Relaxed crystal structures

RuSi4P4 (P1), relaxed in r2SCAN:
{"group": "P1", "cell": {"a": 4.952, "b": 5.652, "c": 6.327, "alpha": 79.47, "beta": 65.12, "gamma": 70.65}, "sites": [["Ru", "1a", 0, 0, 0], ["P", "1a", 0.4808, 1.0181, 0.6802], ["P", "1a", 0.1017, 0.2297, 0.2407], ["P", "1a", 0.7446, 0.4132, 0.8763], ["P", "1a", 0.3319, 0.6446, 0.4357], ["Si", "1a", 0.5352, -0.026, 0.3099], ["Si", "1a", 0.898, 0.777, 0.7733], ["Si", "1a", 0.2411, 0.5967, 0.1187], ["Si", "1a", 0.6708, 0.3456, 0.5665]]}

RuSi2P4 (P1), relaxed in r2SCAN:
{"group": "P1", "cell": {"a": 4.891, "b": 4.858, "c": 5.443, "alpha": 72.33, "beta": 71.58, "gamma": 95.72}, "sites": [["Ru", "1a", 0, 0, 0], ["P", "1a", 0.4082, 0.4232, 0.8598], ["P", "1a", 0.1535, 0.7035, 0.3534], ["P", "1a", 0.699, 0.1574, 0.345], ["P", "1a", 0.2866, 0.8441, 0.655], ["Si", "1a", 0.8352, 0.283, 0.6626], ["Si", "1a", 0.591, 0.6002, 0.1346]]}

RuP4H4 (C2/c), relaxed in r2SCAN:
{"group": "C2/c", "cell": {"a": 6.264, "b": 14.622, "c": 6.692, "beta": 132.76}, "sites": [["Ru", "4e", 0, 0.0656, 0.25], ["P", "8f", 0.7407, 0.05, 0.3979], ["P", "8f", 0.7371, 0.179, 0.9321], ["H", "8f", 0.7586, 0.135, 0.5117], ["H", "8f", 0.8173, 0.2055, 0.7862]]}

RuP4H4 (C2221), relaxed in r2SCAN:
{"group": "C222_1", "cell": {"a": 14.259, "b": 6.041, "c": 5.018}, "sites": [["Ru", "4a", 0.8102, 0, 0], ["P", "8c", 0.8009, 0.623, 0.8337], ["P", "8c", 0.9239, 0.9153, 0.3062], ["H", "8c", 0.8927, 0.5637, 0.7483], ["H", "8c", 0.931, 0.7003, 0.4156]]}

RuP4H4 (I222), relaxed in r2SCAN:
{"group": "I222", "cell": {"a": 5.982, "b": 5.102, "c": 14.311}, "sites": [["Ru", "4i", 0, 0, 0.8103], ["P", "8k", 0.6214, 0.8334, 0.8015], ["P", "8k", 0.9396, 0.2937, 0.9251], ["H", "8k", 0.5608, 0.7403, 0.892], ["H", "8k", 0.718, 0.3595, 0.9517]]}
